Relaxed structures from a DFT study of Au on Si's site next to N on Si's site in Si (Fd-3m)

They can include metastable forms, forms that only their symmetry keeps from distorting, and reference structures, such as a clean host or a free molecule. Many lattices were held, and may come from another functional. Learned potentials proposed many of the starting structures, and made any amorphous part.

A supercell with the defect (1 Au, 1 N and 214 Si atoms, charge -1, net moment 1 μB), relaxed in r2SCAN:
216
Lattice="16.3327 0 0 0 0 16.3327 0 -16.3327 0" pbc="T T T"
Si 0.68 -15.657 0.671
Si 6.117 -15.656 0.679
Si 11.571 -15.653 0.669
Si 3.398 -12.936 0.683
Si 8.845 -12.931 0.678
Si 14.293 -12.931 0.668
Si 0.677 -10.222 0.696
Si 6.122 -10.21 0.684
Si 11.569 -10.206 0.678
Si 3.399 -7.489 0.685
Si 8.844 -7.486 0.684
Si 14.295 -7.48 0.683
Si 0.681 -4.761 0.676
Si 6.123 -4.763 0.684
Si 11.564 -4.759 0.696
Si 3.398 -2.042 0.677
Si 8.854 -2.04 0.689
Si 14.296 -2.041 0.67
Si 4.757 -14.299 2.049
Si 10.205 -14.293 2.036
Si 15.653 -14.289 2.032
Si 7.484 -11.571 2.044
Si 12.933 -11.565 2.036
Si 4.761 -8.849 2.047
Si 10.208 -8.845 2.043
Si 2.038 -6.12 2.045
Si 7.485 -6.124 2.046
Si 4.758 -3.4 2.045
Si 15.654 -3.398 2.04
Si 2.038 -0.681 2.041
Si 12.933 -0.678 2.031
Si 2.037 -11.583 2.058
Si 15.656 -8.825 2.06
Si 12.938 -6.119 2.051
Si 10.215 -3.4 2.054
Si 7.463 -0.685 2.056
Si 3.391 -15.66 3.417
Si 8.834 -15.651 3.402
Si 14.282 -15.64 3.388
Si 0.674 -12.945 3.419
Si 6.117 -12.931 3.406
Si 11.562 -12.923 3.396
Si 3.396 -10.209 3.412
Si 8.843 -10.205 3.404
Si 14.289 -10.196 3.403
Si 6.12 -7.485 3.409
Si 11.57 -7.481 3.406
Si 0.675 -7.442 3.444
Si 3.399 -4.762 3.406
Si 8.851 -4.758 3.401
Si 14.3 -4.753 3.417
Si 0.673 -2.035 3.408
Si 6.083 -2.039 3.441
Si 11.583 -2.036 3.411
Si 2.031 -14.312 4.787
Si 7.468 -14.297 4.772
Si 12.925 -14.28 4.754
Si 4.756 -11.574 4.774
Si 10.203 -11.564 4.766
Si 15.65 -11.558 4.762
Si 2.039 -8.834 4.771
Si 7.483 -8.845 4.769
Si 12.937 -8.829 4.772
Si 4.761 -6.12 4.769
Si 10.212 -6.118 4.769
Si 15.668 -6.044 4.842
Si 2.041 -3.399 4.767
Si 7.493 -3.399 4.752
Si 12.95 -3.394 4.783
Si 4.687 -0.693 4.836
Si 10.205 -0.675 4.756
Si 15.636 -0.661 4.752
Si 6.1 -15.663 6.138
Si 11.554 -15.637 6.111
Si 3.392 -12.943 6.135
Si 8.832 -12.927 6.127
Si 14.282 -12.914 6.114
Si 0.677 -10.198 6.13
Si 6.114 -10.204 6.131
Si 11.568 -10.196 6.125
Si 3.387 -7.464 6.139
Si 8.845 -7.479 6.128
Si 14.301 -7.459 6.138
Si 6.138 -4.751 6.104
Si 11.58 -4.756 6.131
Si 8.848 -2.038 6.12
Si 14.31 -2.018 6.147
Si 0.661 -15.677 6.152
Si 0.699 -4.639 6.242
Si 3.288 -2.06 6.236
Si 4.689 -14.361 7.501
Si 10.204 -14.282 7.482
Si 15.636 -14.277 7.469
Si 2.037 -11.566 7.488
Si 7.461 -11.581 7.492
Si 12.931 -11.557 7.483
Si 4.755 -8.834 7.49
Si 10.222 -8.825 7.489
Si 15.663 -8.823 7.497
Si 2.064 -6.073 7.527
Si 7.48 -6.117 7.485
Si 13 -6.048 7.5
Si 4.784 -3.406 7.47
Si 10.209 -3.397 7.484
Si 7.488 -0.681 7.485
Si 12.914 -0.659 7.465
Si 15.81 -3.084 7.653
Si 1.727 -0.848 7.653
N 0.364 -1.727 8.531
Si 14.313 -15.676 8.823
Si 8.848 -15.649 8.843
Si 6.083 -12.966 8.847
Si 0.676 -12.935 8.842
Si 11.586 -12.94 8.84
Si 8.856 -10.218 8.846
Si 14.294 -10.198 8.846
Si 11.606 -7.45 8.844
Si 8.848 -4.761 8.845
Si 3.477 -4.73 8.844
Si 6.127 -2.038 8.842
Si 11.574 -2.035 8.839
Si 3.29 -15.763 8.866
Si 3.396 -10.203 8.85
Si 0.681 -7.45 8.864
Si 6.132 -7.491 8.854
Si 14.396 -4.652 8.868
Si 15.812 -0.848 9.889
Si 2.044 -14.295 10.206
Si 7.495 -14.279 10.204
Si 12.953 -14.312 10.197
Si 4.758 -11.57 10.207
Si 10.22 -11.582 10.205
Si 15.655 -11.567 10.203
Si 7.497 -8.856 10.208
Si 12.913 -8.859 10.21
Si 2.04 -8.834 10.209
Si 4.775 -6.124 10.21
Si 10.213 -6.122 10.205
Si 15.618 -6.134 10.238
Si 7.485 -3.403 10.207
Si 12.931 -3.401 10.206
Si 4.787 -0.663 10.21
Si 10.211 -0.68 10.202
Au 2.071 -3.512 10.32
Si 0.704 -15.772 11.444
Si 14.397 -2.063 11.457
Si 3.481 -2.038 11.533
Si 11.584 -15.66 11.559
Si 6.142 -15.632 11.556
Si 3.402 -12.934 11.569
Si 8.855 -12.93 11.562
Si 14.305 -12.948 11.557
Si 0.68 -10.204 11.567
Si 6.125 -10.211 11.569
Si 11.568 -10.225 11.566
Si 3.395 -7.472 11.575
Si 8.858 -7.494 11.568
Si 14.26 -7.504 11.562
Si 0.594 -4.812 11.615
Si 6.139 -4.775 11.576
Si 11.571 -4.764 11.568
Si 8.848 -2.041 11.565
Si 15.673 -14.372 12.849
Si 4.766 -14.296 12.926
Si 10.217 -14.299 12.922
Si 2.04 -11.572 12.925
Si 7.488 -11.574 12.928
Si 12.944 -11.582 12.923
Si 10.215 -8.857 12.931
Si 4.758 -8.844 12.928
Si 15.649 -8.841 12.926
Si 2.012 -6.131 12.938
Si 7.5 -6.131 12.933
Si 12.926 -6.127 12.933
Si 4.778 -3.406 12.926
Si 10.213 -3.401 12.926
Si 15.621 -3.432 12.938
Si 2.07 -0.722 12.879
Si 7.483 -0.68 12.923
Si 13.001 -0.696 12.853
Si 0.681 -12.974 14.247
Si 3.393 -15.667 14.271
Si 8.849 -15.657 14.285
Si 14.306 -15.669 14.264
Si 6.124 -12.936 14.291
Si 11.575 -12.935 14.285
Si 3.399 -10.212 14.295
Si 8.847 -10.212 14.291
Si 14.298 -10.213 14.285
Si 0.685 -7.501 14.307
Si 6.125 -7.488 14.293
Si 11.57 -7.489 14.294
Si 3.399 -4.769 14.277
Si 8.857 -4.765 14.297
Si 14.261 -4.755 14.31
Si 0.687 -2.06 14.254
Si 6.133 -2.05 14.295
Si 11.607 -2.041 14.254
Si 2.045 -14.299 15.641
Si 12.942 -14.302 15.633
Si 10.212 -11.572 15.649
Si 15.661 -11.589 15.63
Si 15.65 -6.12 15.647
Si 2.044 -3.404 15.64
Si 4.759 -0.685 15.642
Si 10.225 -0.686 15.631
Si 15.669 -0.694 15.628
Si 7.487 -14.297 15.651
Si 4.763 -11.574 15.655
Si 2.036 -8.863 15.669
Si 7.485 -8.85 15.654
Si 12.938 -8.848 15.652
Si 4.758 -6.122 15.65
Si 10.213 -6.126 15.66
Si 7.496 -3.404 15.66
Si 12.914 -3.404 15.666

A supercell with the defect (1 Au, 1 N and 62 Si atoms, charge -1, net moment 1 μB), relaxed in r2SCAN:
64
Lattice="10.8884 0 0 0 0 10.8885 0 -10.8885 0" pbc="T T T"
Si 0.698 -10.306 0.568
Si 8.936 -2.05 0.583
Si 6.13 -10.203 0.662
Si 3.4 -7.48 0.689
Si 8.843 -7.507 0.663
Si 0.592 -4.823 0.738
Si 6.148 -4.778 0.692
Si 3.483 -2.039 0.655
Si 4.765 -8.854 2.039
Si 10.222 -8.891 1.983
Si 7.512 -6.135 2.049
Si 4.789 -3.408 2.048
Si 10.186 -3.422 2.043
Si 2.066 -0.711 1.996
Si 7.52 -0.688 1.983
Si 2.014 -6.14 2.058
Si 3.387 -10.217 3.402
Si 8.841 -10.201 3.371
Si 0.675 -7.507 3.426
Si 6.121 -7.482 3.398
Si 3.401 -4.771 3.397
Si 8.84 -4.746 3.422
Si 0.679 -2.047 3.376
Si 6.141 -2.047 3.427
Si 10.202 -0.667 4.732
Si 2.025 -8.871 4.79
Si 7.481 -8.839 4.757
Si 4.764 -6.123 4.77
Si 10.219 -6.064 4.808
Si 2.044 -3.401 4.752
Si 7.509 -3.409 4.792
Si 4.705 -0.696 4.803
Si 6.09 -10.2 6.117
Si 3.386 -7.482 6.135
Si 8.84 -7.453 6.119
Si 6.129 -4.746 6.117
Si 8.869 -2.017 6.138
Si 0.655 -10.234 6.151
Si 0.697 -4.65 6.223
Si 3.291 -2.064 6.225
Si 4.705 -8.885 7.501
Si 10.201 -8.816 7.473
Si 2.063 -6.08 7.517
Si 7.519 -6.065 7.492
Si 4.775 -3.403 7.477
Si 7.473 -0.656 7.461
Si 10.366 -3.085 7.641
Si 1.732 -0.842 7.647
N 0.367 -1.729 8.534
Si 8.869 -10.223 8.823
Si 3.481 -4.741 8.846
Si 6.129 -2.033 8.836
Si 3.291 -10.306 8.869
Si 0.676 -7.46 8.853
Si 6.143 -7.511 8.851
Si 8.936 -4.665 8.854
Si 10.367 -0.838 9.89
Si 7.51 -8.876 10.215
Si 2.042 -8.835 10.207
Si 4.788 -6.135 10.211
Si 10.184 -6.126 10.228
Si 7.488 -3.4 10.205
Si 4.776 -0.672 10.205
Au 2.082 -3.535 10.342

A supercell with the defect (1 Au, 1 N and 62 Si atoms, charge -1, net moment 1 μB), relaxed in HSE06:
64
Lattice="10.8884 0 0 0 0 10.8885 0 -10.8885 0" pbc="T T T"
Si 0.699 -10.309 0.564
Si 8.937 -2.051 0.581
Si 6.129 -10.204 0.662
Si 3.399 -7.481 0.689
Si 8.841 -7.509 0.663
Si 0.585 -4.831 0.748
Si 6.149 -4.778 0.693
Si 3.489 -2.04 0.656
Si 4.765 -8.855 2.038
Si 10.224 -8.892 1.982
Si 7.513 -6.135 2.05
Si 10.183 -3.423 2.046
Si 2.068 -0.714 1.993
Si 7.521 -0.689 1.981
Si 2.012 -6.144 2.061
Si 4.792 -3.408 2.05
Si 3.385 -10.219 3.4
Si 8.84 -10.202 3.37
Si 0.676 -7.51 3.429
Si 6.12 -7.482 3.398
Si 3.401 -4.772 3.397
Si 8.838 -4.746 3.425
Si 0.679 -2.047 3.375
Si 6.142 -2.046 3.428
Si 10.203 -0.666 4.73
Si 2.028 -8.873 4.791
Si 7.481 -8.838 4.755
Si 4.764 -6.123 4.77
Si 10.221 -6.063 4.809
Si 2.044 -3.4 4.751
Si 7.509 -3.407 4.794
Si 4.705 -0.696 4.802
Si 6.088 -10.198 6.116
Si 3.384 -7.481 6.136
Si 8.839 -7.452 6.119
Si 6.128 -4.746 6.118
Si 8.869 -2.014 6.138
Si 0.653 -10.234 6.151
Si 0.699 -4.647 6.224
Si 3.289 -2.062 6.225
Si 4.704 -8.884 7.501
Si 10.202 -8.813 7.471
Si 2.064 -6.076 7.519
Si 7.519 -6.063 7.492
Si 4.777 -3.4 7.475
Si 7.473 -0.653 7.459
Si 10.366 -3.079 7.642
Si 1.725 -0.842 7.647
N 0.365 -1.729 8.533
Si 8.869 -10.222 8.82
Si 3.487 -4.741 8.846
Si 6.13 -2.031 8.834
Si 3.288 -10.306 8.867
Si 0.676 -7.458 8.853
Si 6.143 -7.512 8.851
Si 8.937 -4.663 8.855
Si 10.367 -0.838 9.885
Si 7.51 -8.878 10.214
Si 2.042 -8.834 10.205
Si 4.79 -6.136 10.212
Si 10.182 -6.128 10.228
Si 7.487 -3.4 10.204
Si 4.777 -0.67 10.201
Au 2.082 -3.544 10.35

A supercell with the defect (1 Au, 1 N and 62 Si atoms, charge -1, net moment 1 μB), relaxed in PBEsol:
64
Lattice="10.8884 0 0 0 0 10.8885 0 -10.8885 0" pbc="T T T"
Si 0.697 -10.312 0.568
Si 3.468 -2.053 0.639
Si 8.94 -2.045 0.583
Si 6.131 -10.204 0.665
Si 3.4 -7.48 0.689
Si 8.846 -7.508 0.663
Si 0.604 -4.802 0.719
Si 6.151 -4.781 0.694
Si 4.765 -8.855 2.04
Si 10.225 -8.894 1.981
Si 2.014 -6.13 2.049
Si 4.784 -3.408 2.043
Si 10.187 -3.42 2.043
Si 2.07 -0.716 1.996
Si 7.522 -0.689 1.984
Si 7.517 -6.138 2.051
Si 3.388 -10.219 3.404
Si 8.843 -10.201 3.374
Si 0.672 -7.5 3.419
Si 6.121 -7.482 3.398
Si 3.402 -4.77 3.396
Si 8.843 -4.747 3.422
Si 0.68 -2.046 3.377
Si 6.139 -2.045 3.426
Si 10.205 -0.668 4.737
Si 2.021 -8.867 4.786
Si 7.48 -8.84 4.758
Si 4.763 -6.124 4.77
Si 10.221 -6.062 4.81
Si 2.044 -3.402 4.753
Si 7.51 -3.412 4.791
Si 4.703 -0.7 4.808
Si 6.091 -10.202 6.119
Si 3.387 -7.484 6.137
Si 8.841 -7.454 6.119
Si 6.129 -4.748 6.117
Si 8.874 -2.024 6.143
Si 0.662 -10.237 6.156
Si 0.697 -4.651 6.227
Si 3.29 -2.066 6.232
Si 4.702 -8.891 7.506
Si 10.202 -8.818 7.474
Si 2.066 -6.08 7.521
Si 7.519 -6.065 7.493
Si 4.774 -3.406 7.48
Si 7.476 -0.659 7.462
Si 10.374 -3.092 7.648
Si 1.74 -0.849 7.655
N 0.38 -1.739 8.542
Si 8.874 -10.229 8.828
Si 8.938 -4.666 8.85
Si 6.13 -2.034 8.837
Si 3.289 -10.313 8.873
Si 0.676 -7.46 8.853
Si 6.14 -7.511 8.85
Si 3.466 -4.725 8.859
Si 10.376 -0.845 9.896
Si 7.511 -8.877 10.217
Si 2.042 -8.836 10.208
Si 4.782 -6.13 10.212
Si 10.185 -6.124 10.227
Si 7.49 -3.401 10.207
Si 4.776 -0.676 10.209
Au 2.022 -3.474 10.281

A supercell with the defect (1 Au, 1 N and 62 Si atoms, charge -1, net moment 1 μB), relaxed in RPBE:
64
Lattice="10.8884 0 0 0 0 10.8885 0 -10.8885 0" pbc="T T T"
Si 0.697 -10.308 0.571
Si 8.937 -2.045 0.584
Si 6.13 -10.203 0.663
Si 3.4 -7.48 0.689
Si 8.845 -7.508 0.663
Si 0.587 -4.822 0.74
Si 6.15 -4.779 0.692
Si 3.482 -2.04 0.653
Si 4.764 -8.855 2.039
Si 10.225 -8.892 1.983
Si 7.516 -6.136 2.049
Si 4.789 -3.407 2.048
Si 10.183 -3.419 2.046
Si 2.069 -0.712 1.997
Si 7.519 -0.69 1.984
Si 2.013 -6.139 2.056
Si 3.388 -10.218 3.403
Si 8.841 -10.201 3.372
Si 0.672 -7.505 3.425
Si 6.121 -7.482 3.398
Si 3.401 -4.771 3.396
Si 8.841 -4.747 3.422
Si 0.68 -2.045 3.377
Si 6.141 -2.045 3.428
Si 10.203 -0.668 4.734
Si 2.024 -8.869 4.788
Si 7.481 -8.84 4.757
Si 4.763 -6.124 4.769
Si 10.221 -6.063 4.809
Si 2.043 -3.402 4.753
Si 7.508 -3.412 4.792
Si 4.704 -0.699 4.805
Si 6.091 -10.2 6.117
Si 3.387 -7.484 6.135
Si 8.84 -7.454 6.119
Si 6.129 -4.748 6.117
Si 8.87 -2.021 6.139
Si 0.659 -10.233 6.151
Si 0.695 -4.652 6.224
Si 3.292 -2.063 6.226
Si 4.705 -8.887 7.504
Si 10.202 -8.817 7.474
Si 2.065 -6.08 7.517
Si 7.518 -6.066 7.494
Si 4.776 -3.402 7.476
Si 7.475 -0.657 7.462
Si 10.366 -3.094 7.641
Si 1.742 -0.84 7.645
N 0.376 -1.735 8.54
Si 8.871 -10.224 8.826
Si 3.48 -4.739 8.846
Si 8.937 -4.666 8.849
Si 6.131 -2.033 8.836
Si 3.292 -10.307 8.867
Si 0.677 -7.46 8.852
Si 6.143 -7.513 8.851
Si 10.367 -0.836 9.901
Si 7.511 -8.878 10.217
Si 2.042 -8.836 10.207
Si 4.787 -6.134 10.211
Si 10.183 -6.127 10.225
Si 7.49 -3.4 10.205
Si 4.777 -0.671 10.203
Au 2.043 -3.504 10.311
